Relaxed structures from a DFT study of the reaction AsH3(g) → AsH2* + H* (dissociative adsorption) at the two atoms of one dimer (bare Ge and bare Ge) on clean Si(001)-2×1, with its top two layers of Ge

They can include metastable forms and reference structures, such as a clean host or a free molecule. Learned potentials proposed many of the starting structures, and made any amorphous part.

A slab (Ge32H32Si80), relaxed in r2SCAN+rVV10 with the first 64 atoms held:
144
Lattice="15.3748 0 0 0 15.3748 0 0 0 22.5" pbc="T T F"
H 1.922 0.789 6
H 5.766 0.789 6
H 9.609 0.789 6
H 13.453 0.789 6
H 1.922 3.055 6
H 5.766 3.055 6
H 9.609 3.055 6
H 13.453 3.055 6
H 1.922 4.633 6
H 5.766 4.633 6
H 9.609 4.633 6
H 13.453 4.633 6
H 1.922 6.899 6
H 5.766 6.899 6
H 9.609 6.899 6
H 13.453 6.899 6
H 1.922 8.476 6
H 5.766 8.476 6
H 9.609 8.476 6
H 13.453 8.476 6
H 1.922 10.742 6
H 5.766 10.742 6
H 9.609 10.742 6
H 13.453 10.742 6
H 1.922 12.32 6
H 5.766 12.32 6
H 9.609 12.32 6
H 13.453 12.32 6
H 1.922 14.586 6
H 5.766 14.586 6
H 9.609 14.586 6
H 13.453 14.586 6
Si 1.922 1.922 6.968
Si 5.766 1.922 6.968
Si 9.609 1.922 6.968
Si 13.453 1.922 6.968
Si 1.922 5.766 6.968
Si 5.766 5.766 6.968
Si 9.609 5.766 6.968
Si 13.453 5.766 6.968
Si 1.922 9.609 6.968
Si 5.766 9.609 6.968
Si 9.609 9.609 6.968
Si 13.453 9.609 6.968
Si 1.922 13.453 6.968
Si 5.766 13.453 6.968
Si 9.609 13.453 6.968
Si 13.453 13.453 6.968
Si 0 1.922 8.327
Si 3.844 1.922 8.327
Si 7.687 1.922 8.327
Si 11.531 1.922 8.327
Si 0 5.766 8.327
Si 3.844 5.766 8.327
Si 7.687 5.766 8.327
Si 11.531 5.766 8.327
Si 0 9.609 8.327
Si 3.844 9.609 8.327
Si 7.687 9.609 8.327
Si 11.531 9.609 8.327
Si 0 13.453 8.327
Si 3.844 13.453 8.327
Si 7.687 13.453 8.327
Si 11.531 13.453 8.327
Si 3.883 0 9.687
Si 7.675 0 9.681
Si 11.57 0 9.687
Si 15.362 0 9.681
Si 3.857 3.844 9.681
Si 7.648 3.844 9.687
Si 11.544 3.843 9.681
Si 15.336 3.844 9.687
Si 3.883 7.687 9.687
Si 7.674 7.687 9.681
Si 11.57 7.687 9.687
Si 15.362 7.687 9.681
Si 3.857 11.531 9.681
Si 7.648 11.531 9.687
Si 11.545 11.531 9.681
Si 15.336 11.531 9.687
Si 1.934 0 10.978
Si 9.622 -0.001 10.978
Si 1.91 3.844 10.978
Si 9.597 3.842 10.978
Si 1.934 7.688 10.978
Si 9.621 7.687 10.977
Si 1.91 11.532 10.978
Si 9.598 11.53 10.977
Si 5.787 0 11.108
Si 13.475 0 11.108
Si 5.744 3.844 11.108
Si 13.432 3.844 11.108
Si 5.787 7.688 11.108
Si 13.475 7.687 11.108
Si 5.744 11.531 11.108
Si 13.432 11.531 11.108
Si 1.922 1.922 12.307
Si 9.61 1.921 12.309
Si 1.922 5.766 12.308
Si 9.61 5.765 12.307
Si 1.922 9.61 12.308
Si 9.609 9.608 12.308
Si 1.923 13.454 12.308
Si 9.61 13.452 12.307
Si 5.766 1.922 12.491
Si 13.453 1.922 12.491
Si 5.766 5.766 12.492
Si 13.453 5.766 12.492
Si 5.766 9.609 12.491
Si 13.453 9.609 12.491
Si 5.766 13.453 12.492
Si 13.453 13.453 12.492
Ge 3.792 1.788 13.842
Ge 11.48 1.789 13.843
Ge 0.053 2.054 13.842
Ge 7.739 2.057 13.844
Ge 0.052 5.628 13.843
Ge 7.74 5.63 13.842
Ge 3.792 5.902 13.843
Ge 11.479 5.903 13.842
Ge 3.792 9.476 13.842
Ge 11.479 9.477 13.842
Ge 0.052 9.742 13.842
Ge 7.739 9.744 13.842
Ge 0.052 13.315 13.843
Ge 7.741 13.317 13.842
Ge 3.792 13.589 13.843
Ge 11.48 13.59 13.843
Ge 8.659 0 14.678
Ge 2.873 3.845 14.68
Ge 10.561 3.846 14.679
Ge 0.972 7.685 14.678
Ge 8.659 7.687 14.678
Ge 2.874 11.533 14.68
Ge 10.561 11.533 14.68
Ge 0.972 15.372 14.679
Ge 3.339 0.002 15.533
Ge 11.026 0.002 15.532
Ge 0.506 3.841 15.532
Ge 8.194 3.844 15.532
Ge 3.339 7.689 15.532
Ge 11.026 7.689 15.532
Ge 0.507 11.528 15.532
Ge 8.193 11.531 15.532

A slab (AsGe32H35Si80), relaxed in r2SCAN+rVV10 with the first 64 atoms held:
148
Lattice="15.3748 0 0 0 15.3748 0 0 0 25" pbc="T T F"
H 1.922 0.789 6
H 5.766 0.789 6
H 9.609 0.789 6
H 13.453 0.789 6
H 1.922 3.055 6
H 5.766 3.055 6
H 9.609 3.055 6
H 13.453 3.055 6
H 1.922 4.633 6
H 5.766 4.633 6
H 9.609 4.633 6
H 13.453 4.633 6
H 1.922 6.899 6
H 5.766 6.899 6
H 9.609 6.899 6
H 13.453 6.899 6
H 1.922 8.476 6
H 5.766 8.476 6
H 9.609 8.476 6
H 13.453 8.476 6
H 1.922 10.742 6
H 5.766 10.742 6
H 9.609 10.742 6
H 13.453 10.742 6
H 1.922 12.32 6
H 5.766 12.32 6
H 9.609 12.32 6
H 13.453 12.32 6
H 1.922 14.586 6
H 5.766 14.586 6
H 9.609 14.586 6
H 13.453 14.586 6
Si 1.922 1.922 6.968
Si 5.766 1.922 6.968
Si 9.609 1.922 6.968
Si 13.453 1.922 6.968
Si 1.922 5.766 6.968
Si 5.766 5.766 6.968
Si 9.609 5.766 6.968
Si 13.453 5.766 6.968
Si 1.922 9.609 6.968
Si 5.766 9.609 6.968
Si 9.609 9.609 6.968
Si 13.453 9.609 6.968
Si 1.922 13.453 6.968
Si 5.766 13.453 6.968
Si 9.609 13.453 6.968
Si 13.453 13.453 6.968
Si 0 1.922 8.327
Si 3.844 1.922 8.327
Si 7.687 1.922 8.327
Si 11.531 1.922 8.327
Si 0 5.766 8.327
Si 3.844 5.766 8.327
Si 7.687 5.766 8.327
Si 11.531 5.766 8.327
Si 0 9.609 8.327
Si 3.844 9.609 8.327
Si 7.687 9.609 8.327
Si 11.531 9.609 8.327
Si 0 13.453 8.327
Si 3.844 13.453 8.327
Si 7.687 13.453 8.327
Si 11.531 13.453 8.327
Si 3.885 0 9.689
Si 7.672 0.003 9.677
Si 11.566 0 9.688
Si 15.36 0 9.682
Si 3.859 3.844 9.682
Si 7.65 3.844 9.688
Si 11.543 3.843 9.682
Si 15.335 3.844 9.687
Si 3.885 7.688 9.688
Si 7.671 7.684 9.677
Si 11.566 7.687 9.688
Si 15.36 7.688 9.682
Si 3.861 11.531 9.682
Si 7.649 11.531 9.685
Si 11.545 11.531 9.679
Si 15.336 11.531 9.687
Si 1.934 0 10.977
Si 9.612 0.002 10.975
Si 1.91 3.844 10.977
Si 9.598 3.843 10.983
Si 1.934 7.688 10.977
Si 9.612 7.686 10.975
Si 1.911 11.531 10.976
Si 9.598 11.531 10.972
Si 5.791 -0.001 11.109
Si 13.472 -0.001 11.108
Si 5.747 3.844 11.111
Si 13.431 3.843 11.107
Si 5.79 7.688 11.109
Si 13.472 7.688 11.108
Si 5.748 11.531 11.11
Si 13.433 11.531 11.107
Si 1.924 1.922 12.307
Si 9.61 1.92 12.312
Si 1.924 5.766 12.307
Si 9.61 5.767 12.31
Si 1.925 9.611 12.308
Si 9.614 9.605 12.293
Si 1.926 13.452 12.308
Si 9.614 13.457 12.292
Si 5.774 1.921 12.493
Si 13.452 1.921 12.49
Si 5.774 5.766 12.494
Si 13.452 5.765 12.49
Si 5.787 9.609 12.493
Si 13.447 9.61 12.492
Si 5.787 13.453 12.494
Si 13.447 13.452 12.493
Ge 3.797 1.79 13.84
Ge 11.483 1.789 13.846
Ge 0.052 2.056 13.839
Ge 0.051 5.626 13.84
Ge 3.796 5.901 13.84
Ge 11.482 5.9 13.845
Ge 3.804 9.466 13.834
Ge 11.452 9.484 13.808
Ge 0.05 9.736 13.837
Ge 7.762 9.761 13.844
Ge 0.05 13.322 13.838
Ge 7.762 13.3 13.843
Ge 3.804 13.6 13.834
Ge 11.451 13.581 13.807
Ge 7.745 2.052 13.853
Ge 7.746 5.634 13.852
Ge 0.972 0.002 14.677
Ge 2.876 3.845 14.678
Ge 10.562 3.844 14.686
Ge 0.972 7.681 14.677
Ge 8.671 7.694 14.675
Ge 2.913 11.533 14.671
Ge 8.67 15.367 14.675
Ge 10.676 11.533 14.867
Ge 3.34 0.003 15.528
Ge 0.508 3.841 15.529
Ge 8.194 3.844 15.536
Ge 3.34 7.687 15.528
Ge 11.038 7.703 15.51
Ge 0.546 11.529 15.501
Ge 11.038 15.36 15.511
Ge 8.203 11.531 15.558
H 13.544 11.542 16.786
As 12.042 11.527 16.984
H 11.902 10.361 17.919
H 11.882 12.658 17.957

A slab (AsGe32H35Si80), relaxed in r2SCAN+rVV10 with the first 64 atoms held:
148
Lattice="15.3748 0 0 0 15.3748 0 0 0 25" pbc="T T F"
H 1.922 0.789 6
H 5.766 0.789 6
H 9.609 0.789 6
H 13.453 0.789 6
H 1.922 3.055 6
H 5.766 3.055 6
H 9.609 3.055 6
H 13.453 3.055 6
H 1.922 4.633 6
H 5.766 4.633 6
H 9.609 4.633 6
H 13.453 4.633 6
H 1.922 6.899 6
H 5.766 6.899 6
H 9.609 6.899 6
H 13.453 6.899 6
H 1.922 8.476 6
H 5.766 8.476 6
H 9.609 8.476 6
H 13.453 8.476 6
H 1.922 10.742 6
H 5.766 10.742 6
H 9.609 10.742 6
H 13.453 10.742 6
H 1.922 12.32 6
H 5.766 12.32 6
H 9.609 12.32 6
H 13.453 12.32 6
H 1.922 14.586 6
H 5.766 14.586 6
H 9.609 14.586 6
H 13.453 14.586 6
Si 1.922 1.922 6.968
Si 5.766 1.922 6.968
Si 9.609 1.922 6.968
Si 13.453 1.922 6.968
Si 1.922 5.766 6.968
Si 5.766 5.766 6.968
Si 9.609 5.766 6.968
Si 13.453 5.766 6.968
Si 1.922 9.609 6.968
Si 5.766 9.609 6.968
Si 9.609 9.609 6.968
Si 13.453 9.609 6.968
Si 1.922 13.453 6.968
Si 5.766 13.453 6.968
Si 9.609 13.453 6.968
Si 13.453 13.453 6.968
Si 0 1.922 8.327
Si 3.844 1.922 8.327
Si 7.687 1.922 8.327
Si 11.531 1.922 8.327
Si 0 5.766 8.327
Si 3.844 5.766 8.327
Si 7.687 5.766 8.327
Si 11.531 5.766 8.327
Si 0 9.609 8.327
Si 3.844 9.609 8.327
Si 7.687 9.609 8.327
Si 11.531 9.609 8.327
Si 0 13.453 8.327
Si 3.844 13.453 8.327
Si 7.687 13.453 8.327
Si 11.531 13.453 8.327
Si 3.883 0 9.688
Si 7.676 0 9.682
Si 11.567 0 9.689
Si 15.359 0 9.682
Si 3.858 3.843 9.681
Si 7.653 3.844 9.688
Si 11.548 3.84 9.677
Si 15.335 3.844 9.689
Si 3.882 7.687 9.687
Si 7.673 7.687 9.679
Si 11.571 7.687 9.685
Si 15.359 7.688 9.682
Si 3.858 11.531 9.682
Si 7.652 11.531 9.689
Si 11.547 11.534 9.678
Si 15.334 11.531 9.689
Si 1.932 0.001 10.977
Si 9.619 -0.001 10.985
Si 1.91 3.844 10.979
Si 9.607 3.839 10.974
Si 1.933 7.688 10.977
Si 9.621 7.687 10.971
Si 1.91 11.531 10.978
Si 9.606 11.531 10.976
Si 5.788 0 11.109
Si 13.471 0.001 11.111
Si 5.746 3.844 11.107
Si 13.43 3.845 11.111
Si 5.785 7.689 11.107
Si 13.472 7.687 11.109
Si 5.746 11.531 11.108
Si 13.429 11.53 11.111
Si 1.921 1.922 12.308
Si 9.607 1.923 12.315
Si 1.92 5.767 12.309
Si 9.61 5.76 12.288
Si 1.918 9.609 12.309
Si 9.604 9.611 12.295
Si 9.608 13.449 12.312
Si 1.92 13.454 12.307
Si 5.765 1.923 12.491
Si 13.445 1.923 12.495
Si 5.77 5.766 12.491
Si 13.437 5.767 12.496
Si 5.771 9.61 12.492
Si 13.436 9.608 12.495
Si 5.766 13.453 12.493
Si 13.445 13.453 12.495
Ge 3.792 1.789 13.843
Ge 0.049 2.053 13.841
Ge 0.045 5.626 13.84
Ge 7.769 5.636 13.798
Ge 3.794 5.897 13.84
Ge 11.459 5.919 13.842
Ge 3.793 9.481 13.839
Ge 11.458 9.46 13.844
Ge 0.043 9.746 13.839
Ge 7.764 9.738 13.811
Ge 0.049 13.317 13.842
Ge 7.738 13.317 13.849
Ge 3.79 13.59 13.841
Ge 11.473 1.794 13.855
Ge 7.734 2.056 13.852
Ge 11.473 13.586 13.853
Ge 8.657 0 14.687
Ge 2.87 3.844 14.678
Ge 10.55 3.856 14.676
Ge 0.954 7.686 14.675
Ge 2.87 11.535 14.677
Ge 10.552 11.525 14.676
Ge 0.969 15.373 14.68
Ge 8.537 7.684 14.858
Ge 3.337 0.002 15.531
Ge 11.024 0.002 15.537
Ge 0.504 3.841 15.529
Ge 8.18 3.867 15.51
Ge 3.318 7.69 15.515
Ge 0.504 11.53 15.53
Ge 8.185 11.514 15.516
Ge 11.008 7.689 15.555
As 7.204 7.637 17.023
H 6.084 6.643 17.112
H 6.458 8.888 17.382
H 7.888 7.372 18.335
